Relaxed surfaces of Ti9O2N4 (P-3c1)

Miller indices refer to the conventional cell with roughly a = 5.2 Å, c = 14.5 Å. A slab's termination, or an adsorbate's site, needn't be the most stable one. Unless it was free, the lattice is the bulk crystal's, which may come from another functional.

A (11-23) slab with OH added as an adsorbate (1 H, 32 N, 17 O and 72 Ti atoms), relaxed in r2SCAN with the first 63 atoms held:
122
Lattice="8.9541 0 0 4.477 16.3657 0 0 0 23.7347" pbc="T T F"
O 8.928 4.231 6.267
N 5.918 15.14 6.338
N 7.394 9.639 6.466
O 4.442 0.821 7.006
N 2.965 6.248 6.998
N 10.428 11.704 6.98
N 7.447 0.951 7.102
Ti 8.831 2.505 7.084
N 5.971 6.382 7.09
Ti 4.411 7.681 7.141
Ti 7.395 7.855 7.116
O 4.459 11.874 7.07
Ti 5.859 13.423 7.149
Ti 5.949 2.238 7.192
Ti 3.003 2.328 7.225
Ti 10.564 7.775 7.207
Ti 11.831 13.149 7.18
Ti 9.042 13.236 7.196
Ti 4.471 15.91 7.345
Ti 1.488 4.869 7.407
Ti 4.473 4.944 7.423
Ti 7.469 4.959 7.364
Ti 8.993 10.341 7.385
Ti 2.959 10.351 7.428
Ti 5.935 10.45 7.36
Ti 7.428 15.764 7.405
Ti 10.438 15.822 7.439
N 1.476 2.93 8.277
O 8.958 8.403 8.311
N 7.462 13.847 8.262
O 4.476 3.067 8.378
N 2.998 8.521 8.403
N 10.44 13.992 8.394
Ti 1.476 1.124 9.271
Ti 4.476 1.082 9.296
Ti 7.456 1.119 9.288
Ti 2.997 6.539 9.287
Ti 8.919 6.539 9.304
Ti 6.024 6.565 9.293
Ti 4.507 12.02 9.325
Ti 7.407 12.049 9.291
Ti 10.483 12.017 9.294
N 7.456 5.036 9.418
N 5.988 10.483 9.392
O 4.471 15.966 9.42
N 1.479 5.191 9.512
O 8.93 10.624 9.488
N 7.427 16.104 9.517
Ti 8.989 3.675 9.633
Ti 5.991 3.63 9.712
Ti 2.927 3.667 9.669
Ti 4.496 9.098 9.658
Ti 7.487 9.095 9.715
Ti 10.427 9.098 9.681
Ti 11.938 14.522 9.707
Ti 6.009 14.553 9.661
Ti 8.901 14.571 9.65
N 5.973 1.697 10.573
O 8.935 1.844 10.644
O 4.496 7.173 10.591
N 11.948 12.614 10.581
N 7.458 7.32 10.662
N 5.96 12.769 10.653
Ti 1.531 5.368 11.546
Ti 7.458 5.394 11.512
Ti 5.98 10.864 11.524
Ti 7.467 16.268 11.547
Ti 10.422 16.284 11.507
Ti 4.442 5.37 11.601
Ti 9.007 10.81 11.586
Ti 11.897 10.832 11.579
Ti 4.463 16.287 11.573
N 3.012 3.823 11.724
N 10.473 9.275 11.72
O 8.983 14.744 11.743
N 5.978 3.988 11.804
O 4.491 9.425 11.796
N 11.924 14.904 11.846
Ti 7.42 2.434 11.943
Ti 1.488 2.467 11.942
Ti 4.545 2.467 11.928
Ti 10.507 13.331 11.946
Ti 4.451 13.364 11.915
Ti 7.426 13.369 11.946
Ti 3.006 7.906 11.97
Ti 5.971 7.894 11.963
Ti 8.94 7.927 11.959
N 1.492 0.49 12.848
N 7.472 11.389 12.846
O 4.468 0.583 12.876
O 8.96 5.972 12.857
N 2.98 6.114 12.903
N 10.448 11.534 12.975
Ti 2.938 4.167 13.737
Ti 6.053 4.125 13.796
Ti 8.946 4.11 13.781
Ti 7.471 9.546 13.802
Ti 10.479 9.595 13.825
Ti 5.997 15.038 13.807
Ti 8.919 15.06 13.846
Ti 4.494 9.486 13.865
Ti 11.989 14.964 13.87
Ti 2.903 1.346 14.003
Ti 8.873 12.15 14.039
Ti 9.029 1.351 14.085
N 7.467 2.661 14.14
Ti 10.451 6.625 14.117
Ti 7.462 6.734 14.092
N 5.988 8.08 14.144
Ti 12.04 11.957 14.107
Ti 6.081 12.241 14.054
Ti 5.969 1.299 14.166
N 1.488 2.788 14.223
O 4.499 2.752 14.215
Ti 4.543 6.631 14.169
O 8.992 8.168 14.23
O 4.491 13.509 14.171
N 7.491 13.689 14.259
N 10.536 15.833 14.702
N 3.04 10.22 14.896
O 3.027 5.866 15.356
H 2.998 5.704 16.303

A (11-23) slab with N added as an adsorbate (33 N, 16 O and 72 Ti atoms), relaxed in r2SCAN with the first 63 atoms held:
121
Lattice="8.9541 0 0 4.477 16.3657 0 0 0 23.7347" pbc="T T F"
O 8.928 4.231 6.267
N 5.918 15.14 6.338
N 7.394 9.639 6.466
O 4.442 0.821 7.006
N 2.965 6.248 6.998
N 10.428 11.704 6.98
N 7.447 0.951 7.102
Ti 8.831 2.505 7.084
N 5.971 6.382 7.09
Ti 4.411 7.681 7.141
Ti 7.395 7.855 7.116
O 4.459 11.874 7.07
Ti 5.859 13.423 7.149
Ti 5.949 2.238 7.192
Ti 3.003 2.328 7.225
Ti 10.564 7.775 7.207
Ti 11.831 13.149 7.18
Ti 9.042 13.236 7.196
Ti 4.471 15.91 7.345
Ti 1.488 4.869 7.407
Ti 4.473 4.944 7.423
Ti 7.469 4.959 7.364
Ti 8.993 10.341 7.385
Ti 2.959 10.351 7.428
Ti 5.935 10.45 7.36
Ti 7.428 15.764 7.405
Ti 10.438 15.822 7.439
N 1.476 2.93 8.277
O 8.958 8.403 8.311
N 7.462 13.847 8.262
O 4.476 3.067 8.378
N 2.998 8.521 8.403
N 10.44 13.992 8.394
Ti 1.476 1.124 9.271
Ti 4.476 1.082 9.296
Ti 7.456 1.119 9.288
Ti 2.997 6.539 9.287
Ti 8.919 6.539 9.304
Ti 6.024 6.565 9.293
Ti 4.507 12.02 9.325
Ti 7.407 12.049 9.291
Ti 10.483 12.017 9.294
N 7.456 5.036 9.418
N 5.988 10.483 9.392
O 4.471 15.966 9.42
N 1.479 5.191 9.512
O 8.93 10.624 9.488
N 7.427 16.104 9.517
Ti 8.989 3.675 9.633
Ti 5.991 3.63 9.712
Ti 2.927 3.667 9.669
Ti 4.496 9.098 9.658
Ti 7.487 9.095 9.715
Ti 10.427 9.098 9.681
Ti 11.938 14.522 9.707
Ti 6.009 14.553 9.661
Ti 8.901 14.571 9.65
N 5.973 1.697 10.573
O 8.935 1.844 10.644
O 4.496 7.173 10.591
N 11.948 12.614 10.581
N 7.458 7.32 10.662
N 5.96 12.769 10.653
Ti 7.438 5.389 11.524
Ti 5.975 10.868 11.522
Ti 7.46 16.26 11.546
Ti 10.418 16.276 11.485
Ti 1.554 5.349 11.573
Ti 4.442 5.351 11.622
Ti 9.012 10.814 11.582
Ti 11.903 10.835 11.574
Ti 13.41 16.293 11.571
N 3.011 3.824 11.743
N 10.485 9.284 11.719
O 8.979 14.716 11.723
N 5.974 3.982 11.84
O 4.489 9.427 11.808
N 11.921 14.903 11.841
Ti 4.535 2.463 11.95
Ti 5.978 7.911 11.937
Ti 8.957 7.942 11.936
Ti 10.506 13.33 11.94
Ti 4.45 13.369 11.91
Ti 7.425 13.363 11.942
Ti 7.411 2.436 11.952
Ti 1.5 2.466 11.951
Ti 3.004 7.903 11.966
N 1.487 0.48 12.848
O 4.47 0.504 12.835
N 7.473 11.403 12.838
O 8.944 5.956 12.86
N 2.989 6.106 12.98
N 10.451 11.541 12.972
Ti 8.95 4.076 13.807
Ti 7.482 9.582 13.797
Ti 10.485 9.631 13.833
Ti 5.986 15.027 13.796
Ti 8.925 15.053 13.842
Ti 3.051 4.137 13.87
Ti 5.922 4.095 13.918
Ti 4.492 9.507 13.879
Ti 11.979 14.955 13.869
Ti 2.937 1.333 14.011
Ti 10.413 6.7 14
Ti 7.483 6.808 14.045
Ti 8.871 12.158 14.038
Ti 5.954 1.282 14.147
Ti 9.026 1.341 14.087
N 4.479 2.622 14.135
N 7.456 2.66 14.147
Ti 4.627 6.563 14.146
N 6 8.111 14.122
Ti 12.045 11.974 14.097
Ti 6.078 12.241 14.058
N 1.5 2.782 14.208
O 8.994 8.219 14.237
O 4.494 13.515 14.167
N 7.484 13.686 14.256
N 10.523 15.793 14.711
N 3.04 10.253 14.903
O 4.462 4.993 15.09

A (11-23) slab with N added as an adsorbate (33 N, 16 O and 72 Ti atoms), relaxed in r2SCAN with the first 63 atoms held:
121
Lattice="8.9541 0 0 4.477 16.3657 0 0 0 23.7347" pbc="T T F"
O 8.928 4.231 6.267
N 5.918 15.14 6.338
N 7.394 9.639 6.466
O 4.442 0.821 7.006
N 2.965 6.248 6.998
N 10.428 11.704 6.98
N 7.447 0.951 7.102
Ti 8.831 2.505 7.084
N 5.971 6.382 7.09
Ti 4.411 7.681 7.141
Ti 7.395 7.855 7.116
O 4.459 11.874 7.07
Ti 5.859 13.423 7.149
Ti 5.949 2.238 7.192
Ti 3.003 2.328 7.225
Ti 10.564 7.775 7.207
Ti 11.831 13.149 7.18
Ti 9.042 13.236 7.196
Ti 4.471 15.91 7.345
Ti 1.488 4.869 7.407
Ti 4.473 4.944 7.423
Ti 7.469 4.959 7.364
Ti 8.993 10.341 7.385
Ti 2.959 10.351 7.428
Ti 5.935 10.45 7.36
Ti 7.428 15.764 7.405
Ti 10.438 15.822 7.439
N 1.476 2.93 8.277
O 8.958 8.403 8.311
N 7.462 13.847 8.262
O 4.476 3.067 8.378
N 2.998 8.521 8.403
N 10.44 13.992 8.394
Ti 1.476 1.124 9.271
Ti 4.476 1.082 9.296
Ti 7.456 1.119 9.288
Ti 2.997 6.539 9.287
Ti 8.919 6.539 9.304
Ti 6.024 6.565 9.293
Ti 4.507 12.02 9.325
Ti 7.407 12.049 9.291
Ti 10.483 12.017 9.294
N 7.456 5.036 9.418
N 5.988 10.483 9.392
O 4.471 15.966 9.42
N 1.479 5.191 9.512
O 8.93 10.624 9.488
N 7.427 16.104 9.517
Ti 8.989 3.675 9.633
Ti 5.991 3.63 9.712
Ti 2.927 3.667 9.669
Ti 4.496 9.098 9.658
Ti 7.487 9.095 9.715
Ti 10.427 9.098 9.681
Ti 11.938 14.522 9.707
Ti 6.009 14.553 9.661
Ti 8.901 14.571 9.65
N 5.973 1.697 10.573
O 8.935 1.844 10.644
O 4.496 7.173 10.591
N 11.948 12.614 10.581
N 7.458 7.32 10.662
N 5.96 12.769 10.653
Ti 4.43 5.335 11.542
Ti 7.451 5.392 11.515
Ti 5.981 10.873 11.511
Ti 1.547 5.339 11.558
Ti 8.988 10.812 11.581
Ti 11.9 10.826 11.566
Ti 4.462 16.298 11.585
Ti 7.486 16.281 11.565
Ti 10.414 16.297 11.57
N 2.996 3.808 11.712
N 10.489 9.24 11.689
N 5.976 3.997 11.809
O 4.487 9.428 11.796
O 8.985 14.761 11.777
N 11.933 14.923 11.836
Ti 4.521 2.489 11.923
Ti 7.413 2.474 11.937
Ti 5.979 7.877 11.944
Ti 8.957 7.921 11.947
Ti 4.439 13.359 11.929
Ti 1.477 2.483 11.952
Ti 3.029 7.882 11.969
Ti 10.529 13.343 11.959
Ti 7.436 13.351 11.968
N 1.476 0.507 12.848
N 3.006 6.023 12.888
O 8.976 5.959 12.874
N 7.46 11.387 12.865
N 10.441 11.442 12.877
O 4.446 0.638 12.954
Ti 10.456 9.574 13.74
Ti 5.992 4.142 13.84
Ti 8.954 4.107 13.795
Ti 3.002 4.176 13.83
Ti 4.501 9.51 13.833
Ti 7.445 9.579 13.775
Ti 5.983 15.033 13.81
Ti 9.045 15.034 13.933
Ti 11.896 15.004 13.927
Ti 2.857 1.268 14.026
Ti 7.465 6.809 14.039
Ti 10.509 6.8 14.022
Ti 8.963 12.236 14.043
Ti 5.991 1.285 14.129
Ti 9.011 1.386 14.115
N 7.455 2.697 14.137
N 5.952 8.11 14.136
Ti 11.91 12.155 14.065
Ti 6.06 12.253 14.08
N 1.509 2.799 14.239
Ti 4.396 6.727 14.21
O 8.953 8.189 14.196
N 2.994 8.251 14.24
O 4.484 13.555 14.16
N 10.473 13.563 14.182
N 7.489 13.703 14.231
O 4.566 4.91 14.885
N 10.67 16.048 14.945

A (11-23) slab with S added as an adsorbate (32 N, 16 O, 1 S and 72 Ti atoms), relaxed in r2SCAN with the first 63 atoms held:
121
Lattice="8.9541 0 0 4.477 16.3657 0 0 0 23.7347" pbc="T T F"
O 8.928 4.231 6.267
N 5.918 15.14 6.338
N 7.394 9.639 6.466
O 4.442 0.821 7.006
N 2.965 6.248 6.998
N 10.428 11.704 6.98
N 7.447 0.951 7.102
Ti 8.831 2.505 7.084
N 5.971 6.382 7.09
Ti 4.411 7.681 7.141
Ti 7.395 7.855 7.116
O 4.459 11.874 7.07
Ti 5.859 13.423 7.149
Ti 5.949 2.238 7.192
Ti 3.003 2.328 7.225
Ti 10.564 7.775 7.207
Ti 11.831 13.149 7.18
Ti 9.042 13.236 7.196
Ti 4.471 15.91 7.345
Ti 1.488 4.869 7.407
Ti 4.473 4.944 7.423
Ti 7.469 4.959 7.364
Ti 8.993 10.341 7.385
Ti 2.959 10.351 7.428
Ti 5.935 10.45 7.36
Ti 7.428 15.764 7.405
Ti 10.438 15.822 7.439
N 1.476 2.93 8.277
O 8.958 8.403 8.311
N 7.462 13.847 8.262
O 4.476 3.067 8.378
N 2.998 8.521 8.403
N 10.44 13.992 8.394
Ti 1.476 1.124 9.271
Ti 4.476 1.082 9.296
Ti 7.456 1.119 9.288
Ti 2.997 6.539 9.287
Ti 8.919 6.539 9.304
Ti 6.024 6.565 9.293
Ti 4.507 12.02 9.325
Ti 7.407 12.049 9.291
Ti 10.483 12.017 9.294
N 7.456 5.036 9.418
N 5.988 10.483 9.392
O 4.471 15.966 9.42
N 1.479 5.191 9.512
O 8.93 10.624 9.488
N 7.427 16.104 9.517
Ti 8.989 3.675 9.633
Ti 5.991 3.63 9.712
Ti 2.927 3.667 9.669
Ti 4.496 9.098 9.658
Ti 7.487 9.095 9.715
Ti 10.427 9.098 9.681
Ti 11.938 14.522 9.707
Ti 6.009 14.553 9.661
Ti 8.901 14.571 9.65
N 5.973 1.697 10.573
O 8.935 1.844 10.644
O 4.496 7.173 10.591
N 11.948 12.614 10.581
N 7.458 7.32 10.662
N 5.96 12.769 10.653
Ti 1.538 5.369 11.55
Ti 7.454 5.389 11.517
Ti 5.979 10.865 11.516
Ti 10.424 16.295 11.525
Ti 4.434 5.352 11.639
Ti 9.01 10.812 11.581
Ti 11.89 10.828 11.576
Ti 4.458 16.28 11.571
Ti 7.48 16.287 11.555
N 3.001 3.83 11.723
N 10.464 9.269 11.725
N 5.967 3.978 11.792
O 4.493 9.424 11.794
O 8.979 14.765 11.751
N 11.916 14.9 11.843
Ti 7.411 2.449 11.928
Ti 1.483 2.475 11.943
Ti 4.515 2.48 11.923
Ti 10.5 13.333 11.942
Ti 4.446 13.36 11.911
Ti 7.427 13.367 11.942
Ti 3.006 7.908 11.98
Ti 5.965 7.882 11.954
Ti 8.936 7.912 11.971
N 1.474 0.493 12.83
N 7.471 11.392 12.834
O 4.465 0.636 12.923
O 8.949 5.971 12.862
N 2.982 6.133 12.922
N 10.443 11.534 12.965
Ti 8.967 4.083 13.712
Ti 2.874 4.162 13.788
Ti 6.11 4.158 13.804
Ti 7.483 9.556 13.786
Ti 10.481 9.608 13.835
Ti 5.992 15.034 13.803
Ti 4.48 9.512 13.853
Ti 11.984 14.944 13.868
Ti 8.909 15.047 13.851
Ti 2.862 1.252 14.031
Ti 8.868 12.14 14.038
Ti 6.074 12.234 14.045
Ti 9.001 1.336 14.084
N 7.451 2.644 14.127
Ti 10.436 6.645 14.149
Ti 7.399 6.734 14.143
N 5.985 8.161 14.084
Ti 12.032 11.961 14.099
Ti 5.984 1.212 14.153
N 1.489 2.749 14.225
O 8.988 8.172 14.214
O 4.489 13.506 14.166
Ti 4.551 6.62 14.252
N 7.482 13.679 14.251
N 10.527 15.783 14.736
N 3.029 10.244 14.904
O 6.087 5.63 14.996
S 2.906 5.783 15.802

A (11-23) slab (32 N, 16 O and 72 Ti atoms), relaxed in r2SCAN with the first 63 atoms held:
120
Lattice="8.9541 0 0 4.477 16.3657 0 0 0 23.7347" pbc="T T F"
O 8.928 4.231 6.267
N 5.918 15.14 6.338
N 7.394 9.639 6.466
O 4.442 0.821 7.006
N 2.965 6.248 6.998
N 10.428 11.704 6.98
N 7.447 0.951 7.102
Ti 8.831 2.505 7.084
N 5.971 6.382 7.09
Ti 4.411 7.681 7.141
Ti 7.395 7.855 7.116
O 4.459 11.874 7.07
Ti 5.859 13.423 7.149
Ti 5.949 2.238 7.192
Ti 3.003 2.328 7.225
Ti 10.564 7.775 7.207
Ti 11.831 13.149 7.18
Ti 9.042 13.236 7.196
Ti 4.471 15.91 7.345
Ti 1.488 4.869 7.407
Ti 4.473 4.944 7.423
Ti 7.469 4.959 7.364
Ti 8.993 10.341 7.385
Ti 2.959 10.351 7.428
Ti 5.935 10.45 7.36
Ti 7.428 15.764 7.405
Ti 10.438 15.822 7.439
N 1.476 2.93 8.277
O 8.958 8.403 8.311
N 7.462 13.847 8.262
O 4.476 3.067 8.378
N 2.998 8.521 8.403
N 10.44 13.992 8.394
Ti 1.476 1.124 9.271
Ti 4.476 1.082 9.296
Ti 7.456 1.119 9.288
Ti 2.997 6.539 9.287
Ti 8.919 6.539 9.304
Ti 6.024 6.565 9.293
Ti 4.507 12.02 9.325
Ti 7.407 12.049 9.291
Ti 10.483 12.017 9.294
N 7.456 5.036 9.418
N 5.988 10.483 9.392
O 4.471 15.966 9.42
N 1.479 5.191 9.512
O 8.93 10.624 9.488
N 7.427 16.104 9.517
Ti 8.989 3.675 9.633
Ti 5.991 3.63 9.712
Ti 2.927 3.667 9.669
Ti 4.496 9.098 9.658
Ti 7.487 9.095 9.715
Ti 10.427 9.098 9.681
Ti 11.938 14.522 9.707
Ti 6.009 14.553 9.661
Ti 8.901 14.571 9.65
N 5.973 1.697 10.573
O 8.935 1.844 10.644
O 4.496 7.173 10.591
N 11.948 12.614 10.581
N 7.458 7.32 10.662
N 5.96 12.769 10.653
Ti 7.459 5.39 11.527
Ti 5.977 10.869 11.517
Ti 10.422 16.296 11.529
Ti 1.544 5.378 11.558
Ti 4.437 5.351 11.636
Ti 9.009 10.812 11.582
Ti 11.892 10.829 11.577
Ti 4.458 16.279 11.568
Ti 7.48 16.286 11.554
N 2.996 3.837 11.708
N 10.466 9.271 11.727
N 5.971 3.981 11.799
O 4.492 9.426 11.796
O 8.979 14.764 11.75
N 11.916 14.901 11.848
Ti 7.411 2.448 11.932
Ti 1.479 2.47 11.941
Ti 4.516 2.474 11.92
Ti 10.499 13.334 11.941
Ti 4.446 13.361 11.91
Ti 7.428 13.366 11.94
Ti 3.001 7.898 11.968
Ti 5.959 7.879 11.958
Ti 8.939 7.917 11.971
N 1.472 0.491 12.827
N 7.469 11.393 12.837
O 4.465 0.633 12.926
O 8.947 5.974 12.883
N 2.994 6.107 12.981
N 10.443 11.536 12.967
Ti 2.86 4.121 13.744
Ti 8.968 4.071 13.741
Ti 6.103 4.154 13.81
Ti 7.479 9.557 13.796
Ti 10.48 9.62 13.842
Ti 5.991 15.034 13.805
Ti 4.467 9.512 13.857
Ti 11.984 14.94 13.874
Ti 8.911 15.049 13.852
Ti 2.863 1.238 14.032
Ti 8.867 12.147 14.036
Ti 6.075 12.237 14.047
Ti 8.997 1.323 14.081
N 7.452 2.64 14.136
Ti 10.421 6.672 14.06
N 5.99 8.17 14.085
Ti 12.032 11.961 14.101
Ti 5.98 1.212 14.158
N 1.484 2.737 14.236
Ti 4.563 6.63 14.156
Ti 7.39 6.732 14.172
O 8.988 8.186 14.244
O 4.489 13.505 14.165
N 7.482 13.68 14.253
N 10.527 15.78 14.739
N 3.026 10.257 14.919
O 6.023 5.636 15.007

A (11-23) slab with H added as an adsorbate (1 H, 32 N, 16 O and 72 Ti atoms), relaxed in r2SCAN with the first 63 atoms held:
121
Lattice="8.9541 0 0 4.477 16.3657 0 0 0 23.7347" pbc="T T F"
O 8.928 4.231 6.267
N 5.918 15.14 6.338
N 7.394 9.639 6.466
O 4.442 0.821 7.006
N 2.965 6.248 6.998
N 10.428 11.704 6.98
N 7.447 0.951 7.102
Ti 8.831 2.505 7.084
N 5.971 6.382 7.09
Ti 4.411 7.681 7.141
Ti 7.395 7.855 7.116
O 4.459 11.874 7.07
Ti 5.859 13.423 7.149
Ti 5.949 2.238 7.192
Ti 3.003 2.328 7.225
Ti 10.564 7.775 7.207
Ti 11.831 13.149 7.18
Ti 9.042 13.236 7.196
Ti 4.471 15.91 7.345
Ti 1.488 4.869 7.407
Ti 4.473 4.944 7.423
Ti 7.469 4.959 7.364
Ti 8.993 10.341 7.385
Ti 2.959 10.351 7.428
Ti 5.935 10.45 7.36
Ti 7.428 15.764 7.405
Ti 10.438 15.822 7.439
N 1.476 2.93 8.277
O 8.958 8.403 8.311
N 7.462 13.847 8.262
O 4.476 3.067 8.378
N 2.998 8.521 8.403
N 10.44 13.992 8.394
Ti 1.476 1.124 9.271
Ti 4.476 1.082 9.296
Ti 7.456 1.119 9.288
Ti 2.997 6.539 9.287
Ti 8.919 6.539 9.304
Ti 6.024 6.565 9.293
Ti 4.507 12.02 9.325
Ti 7.407 12.049 9.291
Ti 10.483 12.017 9.294
N 7.456 5.036 9.418
N 5.988 10.483 9.392
O 4.471 15.966 9.42
N 1.479 5.191 9.512
O 8.93 10.624 9.488
N 7.427 16.104 9.517
Ti 8.989 3.675 9.633
Ti 5.991 3.63 9.712
Ti 2.927 3.667 9.669
Ti 4.496 9.098 9.658
Ti 7.487 9.095 9.715
Ti 10.427 9.098 9.681
Ti 11.938 14.522 9.707
Ti 6.009 14.553 9.661
Ti 8.901 14.571 9.65
N 5.973 1.697 10.573
O 8.935 1.844 10.644
O 4.496 7.173 10.591
N 11.948 12.614 10.581
N 7.458 7.32 10.662
N 5.96 12.769 10.653
Ti 7.459 5.387 11.524
Ti 5.974 10.868 11.517
Ti 10.423 16.298 11.53
Ti 1.541 5.371 11.555
Ti 4.44 5.355 11.642
Ti 9.007 10.808 11.583
Ti 11.89 10.826 11.578
Ti 4.457 16.281 11.569
Ti 7.48 16.287 11.554
N 2.995 3.84 11.705
N 10.474 9.268 11.727
N 5.973 3.983 11.802
O 4.49 9.423 11.796
O 8.979 14.765 11.751
N 11.915 14.901 11.842
Ti 1.476 2.465 11.941
Ti 4.518 2.476 11.921
Ti 7.413 2.452 11.941
Ti 10.499 13.332 11.941
Ti 4.446 13.362 11.909
Ti 7.428 13.365 11.941
Ti 3.007 7.891 11.971
Ti 5.96 7.873 11.961
Ti 8.941 7.929 11.968
N 1.47 0.49 12.83
O 8.949 5.978 12.811
N 7.469 11.392 12.835
O 4.461 0.636 12.927
N 2.974 6.111 12.999
N 10.44 11.532 12.966
Ti 2.869 4.122 13.734
Ti 8.979 4.121 13.799
Ti 6.097 4.165 13.82
Ti 7.482 9.548 13.776
Ti 10.477 9.594 13.84
Ti 5.99 15.034 13.798
Ti 4.475 9.506 13.858
Ti 11.982 14.946 13.867
Ti 8.908 15.046 13.85
Ti 2.861 1.243 14.03
Ti 8.869 12.14 14.036
Ti 6.072 12.235 14.046
Ti 8.99 1.346 14.074
N 7.443 2.655 14.139
Ti 10.385 6.606 14.097
N 5.991 8.141 14.063
Ti 12.027 11.961 14.096
Ti 5.98 1.217 14.158
N 1.479 2.747 14.234
Ti 4.57 6.633 14.159
Ti 7.426 6.708 14.211
O 8.97 8.195 14.238
O 4.487 13.505 14.163
N 7.481 13.677 14.252
N 10.523 15.784 14.734
N 3.032 10.247 14.903
O 5.987 5.632 15.026
H 8.881 5.636 15.128

A (11-23) slab with H added as an adsorbate (1 H, 32 N, 16 O and 72 Ti atoms), relaxed in r2SCAN with the first 63 atoms held:
121
Lattice="8.9541 0 0 4.477 16.3657 0 0 0 23.7347" pbc="T T F"
O 8.928 4.231 6.267
N 5.918 15.14 6.338
N 7.394 9.639 6.466
O 4.442 0.821 7.006
N 2.965 6.248 6.998
N 10.428 11.704 6.98
N 7.447 0.951 7.102
Ti 8.831 2.505 7.084
N 5.971 6.382 7.09
Ti 4.411 7.681 7.141
Ti 7.395 7.855 7.116
O 4.459 11.874 7.07
Ti 5.859 13.423 7.149
Ti 5.949 2.238 7.192
Ti 3.003 2.328 7.225
Ti 10.564 7.775 7.207
Ti 11.831 13.149 7.18
Ti 9.042 13.236 7.196
Ti 4.471 15.91 7.345
Ti 1.488 4.869 7.407
Ti 4.473 4.944 7.423
Ti 7.469 4.959 7.364
Ti 8.993 10.341 7.385
Ti 2.959 10.351 7.428
Ti 5.935 10.45 7.36
Ti 7.428 15.764 7.405
Ti 10.438 15.822 7.439
N 1.476 2.93 8.277
O 8.958 8.403 8.311
N 7.462 13.847 8.262
O 4.476 3.067 8.378
N 2.998 8.521 8.403
N 10.44 13.992 8.394
Ti 1.476 1.124 9.271
Ti 4.476 1.082 9.296
Ti 7.456 1.119 9.288
Ti 2.997 6.539 9.287
Ti 8.919 6.539 9.304
Ti 6.024 6.565 9.293
Ti 4.507 12.02 9.325
Ti 7.407 12.049 9.291
Ti 10.483 12.017 9.294
N 7.456 5.036 9.418
N 5.988 10.483 9.392
O 4.471 15.966 9.42
N 1.479 5.191 9.512
O 8.93 10.624 9.488
N 7.427 16.104 9.517
Ti 8.989 3.675 9.633
Ti 5.991 3.63 9.712
Ti 2.927 3.667 9.669
Ti 4.496 9.098 9.658
Ti 7.487 9.095 9.715
Ti 10.427 9.098 9.681
Ti 11.938 14.522 9.707
Ti 6.009 14.553 9.661
Ti 8.901 14.571 9.65
N 5.973 1.697 10.573
O 8.935 1.844 10.644
O 4.496 7.173 10.591
N 11.948 12.614 10.581
N 7.458 7.32 10.662
N 5.96 12.769 10.653
Ti 7.46 5.388 11.525
Ti 5.981 10.867 11.516
Ti 10.424 16.298 11.529
Ti 1.544 5.376 11.557
Ti 4.437 5.351 11.636
Ti 9.013 10.809 11.579
Ti 11.896 10.83 11.577
Ti 4.453 16.274 11.57
Ti 7.468 16.276 11.561
N 2.993 3.835 11.706
N 10.47 9.27 11.728
N 5.97 3.981 11.796
O 4.493 9.427 11.797
O 8.98 14.764 11.75
Ti 7.406 2.446 11.933
Ti 1.47 2.471 11.948
Ti 4.514 2.475 11.915
Ti 10.498 13.329 11.933
Ti 4.452 13.365 11.914
Ti 7.432 13.363 11.936
N 11.907 14.897 11.86
Ti 3.003 7.895 11.969
Ti 5.961 7.88 11.96
Ti 8.939 7.916 11.97
N 1.47 0.487 12.826
N 7.477 11.39 12.83
O 4.457 0.634 12.926
O 8.949 5.971 12.88
N 2.993 6.103 12.984
N 10.441 11.537 12.965
Ti 2.863 4.115 13.743
Ti 8.967 4.074 13.745
Ti 6.1 4.16 13.807
Ti 7.483 9.555 13.79
Ti 10.484 9.62 13.84
Ti 8.91 15.053 13.85
Ti 4.472 9.515 13.858
Ti 6 15.046 13.85
Ti 12.017 14.975 13.883
Ti 2.864 1.243 14.034
Ti 8.867 12.146 14.033
Ti 6.077 12.227 14.034
Ti 8.992 1.311 14.104
N 7.454 2.641 14.13
Ti 10.419 6.672 14.061
N 5.992 8.168 14.08
Ti 12.017 11.978 14.108
Ti 5.959 1.236 14.163
N 1.478 2.728 14.232
Ti 4.564 6.634 14.155
Ti 7.391 6.728 14.172
O 8.99 8.187 14.242
O 4.489 13.475 14.153
N 7.482 13.682 14.251
N 10.532 15.795 14.718
N 3.033 10.272 14.912
H 4.574 15.926 14.886
O 6.02 5.637 15.009
